Relaxed structures: amorphous Si77Mg23 oxynitride with 32% N

A learned potential made each cell by melting and quenching, and DFT then relaxed it at 0 K.

A cell of the glass, with its volume free (Mg9N20O41Si31), relaxed in r2SCAN+rVV10:
101
Lattice="10.6324 0 0 0 10.6324 0 0 0 10.6324" pbc="T T T"
N 2.731 8.094 0.137
N 2.311 2.674 0.24
O 7.714 9.951 0.267
Si 7.395 0.866 0.597
O 5.75 1.09 0.571
O 6.977 4.004 0.747
Mg 2.765 6.125 0.653
O 5.253 8.73 0.653
O 0.713 6.333 0.909
N 8.852 5.737 0.95
Si 8.319 7.375 1.04
Si 3.691 8.976 1.157
O 0.08 1.654 1.319
O 5.112 6.08 1.305
O 3.251 10.488 1.522
Si 2.892 3.157 1.742
O 4.456 3.614 1.697
Si 5.715 4.591 1.691
Si 5.523 7.631 1.84
Si 8.161 4.509 1.904
O 8.171 1.236 1.973
N 9.553 8.075 2.139
O 2.079 4.469 2.308
Si 0.349 7.169 2.344
N 7.133 7.715 2.266
Si 9.6 1.901 2.458
O 9.252 3.504 2.494
N 4.166 8.202 2.719
O 1.635 8.062 2.791
O 2.743 2.042 2.904
Si 3.232 0.466 3.007
N 6.849 4.798 2.987
Si 8.33 8.252 3.395
O 4.779 0.521 3.672
N 0.348 6.06 3.702
Si 1.776 5.056 3.837
Si 2.923 7.726 3.781
O 10.179 1.395 3.88
O 3.041 6.093 3.989
O 2.177 10.577 4.07
O 8.052 9.652 4.196
Si 6.617 4.156 4.548
N 5.146 3.355 4.63
N 8.581 7.075 4.627
Mg 1.422 1.769 4.702
Si 4.941 1.725 4.84
O 7.809 3.049 4.901
Mg 6.13 9.78 5.006
N 1.733 3.899 5.073
Si 10.063 6.432 5.117
Mg 9.343 0.211 5.152
O 2.942 8.309 5.272
O 6.096 7.851 5.382
O 6.299 1.065 5.587
O 3.589 1.592 5.711
N 6.813 5.284 5.844
Si 7.327 6.885 5.777
Mg 2.785 10.271 5.935
Mg 3.626 3.596 6.031
O 9.991 5.037 5.953
Si 7.426 2.139 6.19
O 10.592 7.434 6.333
Si 0.79 4.388 6.43
Mg 4.411 7.664 6.384
O 1.234 0.791 6.574
O 4.707 9.717 6.56
O 8.653 1.242 6.663
O 0.308 3.091 7.228
O 6.691 3.076 7.327
Si 6.208 4.675 7.332
N 4.543 5.016 7.277
N 1.653 5.616 7.333
O 7.873 7.238 7.288
Si 1.178 1.83 7.846
Si 0.505 6.863 7.789
Si 4.88 10.059 8.133
O 2.653 2.629 8.163
Si 3.235 5.655 8.157
O 3.603 7.3 8.211
O 5.261 0.945 8.436
O 8.588 9.662 8.415
O 1.224 8.141 8.488
Mg 9.151 0.813 8.569
O 7.283 5.163 8.614
Si 8.255 6.569 8.713
O 3.354 9.809 8.703
O 6.018 9.128 8.779
N 9.941 6.238 8.949
N 0.395 1.335 9.229
Si 2.688 8.383 9.15
Si 7.519 9.164 9.457
Si 3.219 3.342 9.569
Si 5.837 1.793 9.688
N 7.593 1.779 9.744
O 4.854 3.081 9.659
Mg 8.227 3.672 9.718
N 3.012 5.009 9.675
N 7.81 7.573 10.039
N 10.282 3.811 10.34
Si 0.573 2.378 10.548
Si 10.26 5.448 10.559

A cell of the glass, with its volume free (Mg9N18O40Si29), relaxed in r2SCAN+rVV10:
96
Lattice="10.6482 0 0 0 10.6482 0 0 0 10.6482" pbc="T T T"
N 2.998 5.356 0.099
O 7.344 7.731 0.064
N 4.947 3.305 0.237
Si 3.072 7.023 0.198
O 1.518 7.879 0.619
O 7.732 5.064 0.718
N 7.393 10.556 0.681
Mg 1.971 3.691 0.807
Si 6.569 8.974 0.809
O 1.854 1.673 0.886
Si 8.554 1.123 1.053
O 10.308 6.288 1.098
Mg 6.538 3.594 1.461
Mg 9.513 4.351 1.492
N 3.617 7.661 1.675
N 8.197 2.561 1.936
O 9.697 0.674 2.263
Si 2.084 8.222 2.326
N 6.296 8.256 2.362
O 1.32 4.166 2.477
O 5.393 5.715 2.535
Mg 1.285 0.927 2.635
Si 4.907 7.294 2.7
O 9.091 7.766 2.728
Si 10.307 6.66 2.784
O 2.279 9.757 2.811
O 5.341 3.126 3.042
Si 8.916 1.87 3.327
O 9.591 5.328 3.333
N 1.157 7.232 3.299
Si 7.682 8.098 3.407
Si 5.043 4.567 3.651
Mg 4.421 1.643 3.798
Si 2.004 3.885 3.878
O 7.932 9.582 3.932
N 2.395 2.19 3.992
O 3.48 4.766 4.026
O 10.058 2.595 4.115
O 5.473 0.051 4.181
O 4.272 7.586 4.16
Mg 3.823 9.496 4.321
O 7.764 1.394 4.391
Si 7.007 0.002 4.694
O 7.324 7.102 4.666
O 6.135 4.742 4.846
Mg 10.011 4.319 4.928
Mg 2.611 6.512 4.963
O 1.253 4.643 5.111
N 3.05 0.145 5.621
Si 2.342 1.652 5.616
Si 7.011 5.85 5.614
O 8.462 5.178 6.202
O 7.187 10.177 6.243
O 2.632 8.165 6.283
O 0.904 1.619 6.388
O 3.228 2.819 6.414
O 3.249 5.611 6.711
Si 2.763 9.688 6.837
O 6.107 6.144 6.943
O 9.51 0.316 7.26
Si 3.085 4.139 7.315
O 9.025 8.374 7.38
Si 8.316 9.891 7.358
Si 0.421 0.622 7.568
O 1.306 9.916 7.582
Si 8.47 4.671 7.842
Mg 2.467 6.987 7.848
O 7.034 3.948 8.008
O 3.958 9.854 7.961
Si 5.822 5.059 8.131
N 9.803 3.717 8.173
O 1.776 4.206 8.258
N 4.463 3.986 8.417
Si 9.432 7.405 8.614
O 7.535 10.037 8.735
N 8.343 6.112 8.835
N 0.375 6.46 8.946
Si 0.42 4.681 8.986
N 0.645 1.323 9.11
O 5.929 1.427 9.153
O 3.27 1.828 9.271
Si 4.73 2.479 9.448
N 3.432 7.714 9.407
Si 10.156 2.545 9.539
Si 3.871 9.315 9.5
N 5.748 5.779 9.672
Si 6.535 0.066 9.79
O 9.798 8.321 9.949
Si 2.072 1.035 10.067
O 8.94 1.696 10.201
Si 4.46 4.772 10.221
O 2.634 10.175 10.203
Si 7.306 6.169 10.277
N 5.352 9.593 10.348
N 0.174 3.837 10.457
Si 0.193 7.229 10.559

A cell of the glass, with its volume free (Mg9N20O41Si31), relaxed in r2SCAN+rVV10:
101
Lattice="10.5038 0 0 0 10.5038 0 0 0 10.5038" pbc="T T T"
Si 7.386 2.379 0.016
N 5.737 2.855 0.082
Si 9.806 8.134 0.114
O 2.279 0.516 0.177
O 7.391 0.8 0.21
O 0.601 9.102 0.249
Mg 8.724 5.307 0.29
N 4.858 6.348 0.346
Mg 5.044 8.73 0.272
O 8.532 8.991 0.608
N 10.127 1.221 0.706
Si 3.24 5.526 0.653
Si 0.876 0.092 0.855
N 10.062 6.694 0.947
Si 3.642 0.342 1.018
Si 10.211 2.867 0.973
N 8.405 3.289 1.19
O 3.708 4.105 1.297
Mg 8.561 0.186 1.614
Si 4.82 2.932 1.573
O 3.792 9.325 1.606
O 7.143 5.457 1.845
Si 5.803 6.386 1.782
N 2.359 6.381 1.921
O 6.405 7.906 1.943
N 4.167 1.481 2.087
Si 0.617 6.637 2.247
N 0.771 2.963 2.375
Si 7.413 3.93 2.49
N 1.199 10.464 2.505
N 5.944 3.23 2.861
O 7.107 10.3 2.907
O 4.785 5.978 2.97
Mg 2.399 8.962 3.028
Si 0.78 1.4 3.142
O 0.766 7.856 3.332
Si 6.968 8.75 3.273
N 0.187 5.379 3.443
Si 3.167 6.129 3.439
Mg 5.666 1.116 3.471
Si 1.296 4.037 3.614
O 9.776 1.36 3.924
O 8.222 4.121 3.876
N 2.781 4.616 4.101
O 8.266 8.132 4.121
O 1.902 1.802 4.332
Mg 4.84 4.24 4.334
O 5.79 8.553 4.339
Si 9.505 4.813 4.534
N 3.367 7.502 4.492
O 10.491 3.517 5.072
Mg 0.34 7.068 5.051
Si 5.018 7.416 5.214
O 5.225 1.247 5.318
O 2.54 9.9 5.334
N 5.601 5.893 5.441
Si 9.849 1.942 5.452
Si 2.054 0.927 5.702
O 9.276 5.88 5.673
Si 8.369 8.552 5.718
O 8.329 10.168 5.682
Si 2.951 8.417 5.941
N 0.444 0.919 6.277
O 4.849 3.641 6.267
O 9.799 8.147 6.429
N 8.495 2.151 6.509
O 1.641 7.653 6.536
Si 4.681 2.02 6.574
N 4.53 8.359 6.617
O 7.241 7.872 6.712
Si 5.684 4.963 6.803
N 3.006 1.701 6.874
Si 7.958 0.53 7.032
O 7.235 4.5 7.123
Mg 8.505 6.185 7.64
Si 5.958 8.795 7.553
Si 8.376 3.446 7.693
N 6.671 10.29 7.741
Si 0.359 7.921 7.795
Si 0.247 0.358 7.889
O 5.434 1.964 8.015
O 1.604 3.87 7.98
O 9.557 4.482 8.062
O 0.981 9.43 8.091
O 9.157 0.2 8.197
O 5.12 5.568 8.205
Si 2.232 2.413 8.257
O 0.623 6.365 8.325
O 0.975 1.502 8.746
O 9.522 7.986 8.945
O 7.942 2.706 9.043
Si 0.896 4.892 9.039
N 5.937 8.128 9.106
O 3.361 2.534 9.402
Si 5.87 6.446 9.37
Si 4.841 1.864 9.505
O 7.41 5.922 9.497
Mg 7.707 9.769 9.49
O 2.265 5.391 9.906
O 4.686 0.327 10.149
O 0.076 4.07 10.348

A cell of the glass, with its volume free (Mg9N18O40Si29), relaxed in r2SCAN+rVV10:
96
Lattice="10.5133 0 0 0 10.5133 0 0 0 10.5133" pbc="T T T"
Si 7.718 9.595 0.25
N 0.238 10.266 0.47
N 5.624 2.271 0.644
N 8.185 0.707 0.691
Mg 8.916 3.825 0.748
O 6.198 9.195 0.717
Si 1.067 2.644 0.808
N 10.181 5.514 0.895
Si 1.939 10.47 0.858
O 8.763 8.607 1.075
O 2.197 1.518 1.176
O 1.834 4.005 1.251
O 5.543 5.025 1.26
Si 9.713 0.718 1.422
Si 6.946 1.513 1.485
N 10.204 2.325 1.784
Si 1.017 5.298 1.838
Si 5.796 3.561 1.87
O 7.454 3.093 1.995
O 2.079 6.509 1.97
N 2.365 9.426 2.114
Si 9.271 8.732 2.611
Si 1.784 7.902 2.747
Mg 5.917 9.185 2.679
O 6.566 0.629 2.76
O 0.128 7.876 2.928
O 9.729 10.355 2.86
O 5.761 7.121 3.215
N 5.127 3.229 3.329
O 0.662 4.92 3.479
Mg 10.186 3 3.7
N 8.146 8.356 3.715
Si 2.943 9.667 3.814
O 4.49 10.076 3.825
Mg 5.316 1.297 4.075
Si 7.031 7.24 4.231
N 2.662 8.007 4.182
O 3.281 4.889 4.423
Mg 4.228 6.773 4.374
O 2.038 0.243 4.609
O 1.506 2.826 4.567
Mg 0.026 0.293 4.66
Si 1.743 4.393 4.654
Si 4.627 3.888 4.752
N 7.925 5.963 4.961
Mg 9.531 7.373 5.049
O 9.38 1.885 5.071
O 6.136 8.232 5.335
O 5.475 5.12 5.496
O 10.492 9.109 5.496
N 4.439 2.58 5.828
Mg 2.529 1.679 5.869
O 6.163 0.594 5.97
Si 7.071 4.956 6.03
O 1.36 4.861 6.136
N 7.219 3.168 6.249
Si 6.45 9.492 6.297
Si 8.766 2.396 6.51
O 8.031 9.466 6.621
Si 5.848 2.13 6.684
O 0.339 7.051 6.759
Si 0.695 8.68 6.843
O 2.328 8.781 7.016
O 9.834 3.437 7.248
Si 1.179 5.793 7.413
O 5.314 9.063 7.443
O 3.652 0.366 7.543
O 7.248 5.617 7.503
N 1.429 1.661 7.612
Si 3.69 9.277 7.748
N 9.066 1.235 7.792
O 2.636 6.267 7.969
Si 8.758 10.053 8.003
Si 10.501 2.245 8.22
N 10.381 9.381 8.165
O 5.82 1.944 8.307
Si 2.589 1.053 8.634
O 0.453 5.273 8.753
Si 7.649 5.699 9.06
O 3.829 8.285 9.071
N 7.702 9.441 9.13
O 4.943 4.196 9.335
O 8.91 6.719 9.304
Si 2.737 7.074 9.396
Mg 5.901 8.446 9.373
O 3.478 2.116 9.456
Si 5.027 2.585 9.589
Si 0.719 9.317 9.624
O 6.236 6.481 9.667
N 2.26 10.204 9.659
O 0.323 2.654 9.819
O 7.827 4.326 9.807
Si 10.368 6.293 9.926
N 1.134 7.602 9.864
Si 5.083 5.47 10.299
O 3.658 6.22 10.407

A cell of the glass, with its volume free (Mg9N20O41Si31), relaxed in r2SCAN+rVV10:
101
Lattice="10.5944 0 0 0 10.5944 0 0 0 10.5944" pbc="T T T"
Si 3.299 3.032 0.23
Mg 5.202 7.888 0.335
N 3.544 6.238 0.402
Si 3.24 10.497 0.393
N 0.743 6.796 0.464
N 7.384 2.494 0.63
O 8.998 5.441 0.649
O 1.847 9.513 0.732
N 1.898 3.922 0.873
N 7.533 7.952 0.897
Si 2.081 5.733 1.051
N 4.646 3.067 1.301
Si 6.275 3.589 1.296
O 6.493 5.255 1.252
N 8.862 0.022 1.355
Si 7.8 6.32 1.356
O 9.864 2.682 1.478
Si 8.581 1.652 1.625
Si 0.856 2.883 1.877
O 3.927 10.529 1.871
O 1.41 1.407 1.979
Si 8.157 9.218 1.976
Mg 0.39 10.373 2.047
O 4.894 7.978 2.248
O 2.215 6.059 2.653
O 9.634 8.572 2.664
O 8.211 6.421 2.921
O 6.293 3.376 3.008
Mg 4.743 6.158 2.983
Si 4.525 2.971 3.055
O 7.01 9.417 3.145
O 8.125 1.668 3.239
N 0.947 3.761 3.376
Si 3.618 0.142 3.458
N 3.961 4.397 3.611
Si 5.627 8.582 3.568
Si 2.363 4.763 3.682
Si 9.363 7.286 3.658
O 1.994 10.21 3.665
O 8.684 4.082 3.793
N 4.193 1.635 3.984
Si 7.565 2.945 4.03
Si 10.206 4.47 4.134
N 10.504 6.154 4.126
N 5.952 7.169 4.444
N 4.533 9.617 4.467
O 1.672 7.987 5
Si 1.412 9.575 5.058
O 2.215 5.433 5.171
N 8.831 7.841 5.159
Si 1.084 6.548 5.287
O 10.429 9.841 5.259
O 6.9 2.857 5.476
Si 7.178 7.411 5.499
O 10.287 4.154 5.721
Mg 5.176 1.831 5.839
O 1.153 1.818 5.973
Si 8.917 9.391 6.076
Si 4.181 9.578 6.155
N 2.501 10.107 6.292
O 7.186 8.846 6.399
O 8.643 0.382 6.569
Si 0.499 3.137 6.65
O 7.255 6.236 6.728
O 4.616 3.436 6.852
O 0.582 6.398 6.876
O 4.431 8.204 6.946
Mg 6.505 4.203 6.995
O 5.036 0.083 7.136
Si 1.795 0.812 7.117
Mg 9.203 6.729 7.264
N 1.795 3.914 7.421
O 9.571 8.764 7.523
O 9.848 2.678 7.582
Si 9.436 1.141 7.791
Si 3.352 3.239 7.835
Mg 6.135 7.649 7.801
O 2.967 1.642 7.867
N 0.394 0.361 8.037
Si 1.387 5.437 7.998
O 2.822 6.099 8.382
Mg 3.38 8.064 8.535
Si 0.209 9.343 8.472
O 7.125 3.449 8.629
N 1.512 8.394 8.795
Si 5.403 10.349 8.83
O 6.562 9.198 8.948
O 8.48 1.114 9.105
O 0.227 5.144 9.095
O 5.221 6.555 9.111
O 9.025 6.943 9.186
O 5.894 1.201 9.339
N 3.815 3.862 9.384
Si 7.233 2.143 9.513
Si 3.975 5.582 9.533
Mg 8.273 8.757 9.777
N 4.162 9.635 9.816
O 10.198 9.183 10.056
Si 10.002 6.089 10.152
Si 1.063 8.355 10.421
O 2.976 1.449 10.505

A cell of the glass, with its volume free (Mg9N18O40Si29), relaxed in r2SCAN+rVV10:
96
Lattice="10.5785 0 0 0 10.5785 0 0 0 10.5785" pbc="T T T"
O 1.408 5.833 0.241
Mg 7.925 0.51 0.345
O 6.67 5.295 0.299
Si 7.789 6.374 0.271
Mg 2.073 7.798 0.296
Si 5.726 2.175 0.393
O 9.213 5.557 0.407
N 10.435 7.888 0.446
O 1.907 9.758 0.506
Mg 4.416 9.757 0.531
Si 2.545 4.648 0.594
O 0.083 2.641 0.663
O 10.074 10.481 0.671
N 3.961 5.485 0.876
O 6.344 9.781 0.945
O 4.501 1.337 1.148
O 7.012 2.359 1.316
O 7.828 7.543 1.48
Si 0.902 10.419 1.639
Si 0.982 2.772 2.025
O 2.023 3.991 1.976
Si 6.885 8.782 2.028
N 1.799 1.278 2.087
Si 3.476 0.916 2.366
Si 4.655 5.222 2.432
O 3.64 9.874 2.373
Mg 9.554 8.106 2.613
O 8.044 9.621 2.829
Mg 6.942 3.644 2.895
O 6.298 5.669 2.888
N 4.808 3.639 2.961
O 5.885 8.157 3.099
O 0.031 3.217 3.223
N 0.541 9.634 3.152
O 8.889 1.25 3.269
O 3.763 6.176 3.461
Mg 2.55 9.31 3.843
O 3.906 1.312 3.863
Si 6.677 6.921 3.933
Si 8.185 0.051 4.115
Si 9.557 2.47 4.169
Si 4.265 2.846 4.308
N 8.281 7.298 4.298
N 8.279 3.525 4.524
O 6.884 0.647 4.839
Si 0.242 10.343 4.799
Si 4.068 6.571 4.997
O 10.518 1.428 5.117
O 3.305 8.037 5.11
O 2.939 3.289 5.166
N 5.7 6.761 5.311
N 9.181 9.816 5.294
O 5.47 2.766 5.414
Si 8.674 8.13 5.726
N 1.564 9.873 5.719
Si 6.499 1.707 6.037
Si 8.097 4.006 6.143
O 3.478 5.586 6.098
O 10.074 7.64 6.379
Si 2.499 8.687 6.414
Si 2.897 4.158 6.529
O 9.545 4.512 6.642
O 7.677 2.529 6.831
O 7.088 5.126 6.784
Si 6.375 6.618 6.888
N 7.501 8 7.012
O 5.82 0.788 7.141
O 1.437 4.389 7.134
O 1.849 7.388 7.125
O 3.589 9.134 7.54
O 3.795 3.453 7.698
Si 0.374 7.652 7.737
Mg 10.052 0.179 7.773
Si 0.018 4.736 7.812
N 5.212 6.714 8.142
Si 5.42 0.424 8.64
N 10.525 6.255 8.625
Si 4.577 8.209 8.568
Si 7.449 8.684 8.642
N 0.499 9.106 8.64
N 5.837 9.348 8.845
O 0.766 1.272 8.912
O 10.294 3.656 8.971
N 3.851 0.957 9.056
Si 3.662 2.652 9.12
Mg 2.157 10.366 9.08
N 8.597 9.834 9.233
O 7.712 7.327 9.539
Si 0.734 2.666 9.74
O 6.389 1.21 9.771
Mg 5.168 5.374 9.761
O 4.976 3.281 9.989
N 2.328 3.353 9.964
O 3.711 8.257 9.962
Si 10.035 9.239 10.038
Si 10.471 6.332 10.34
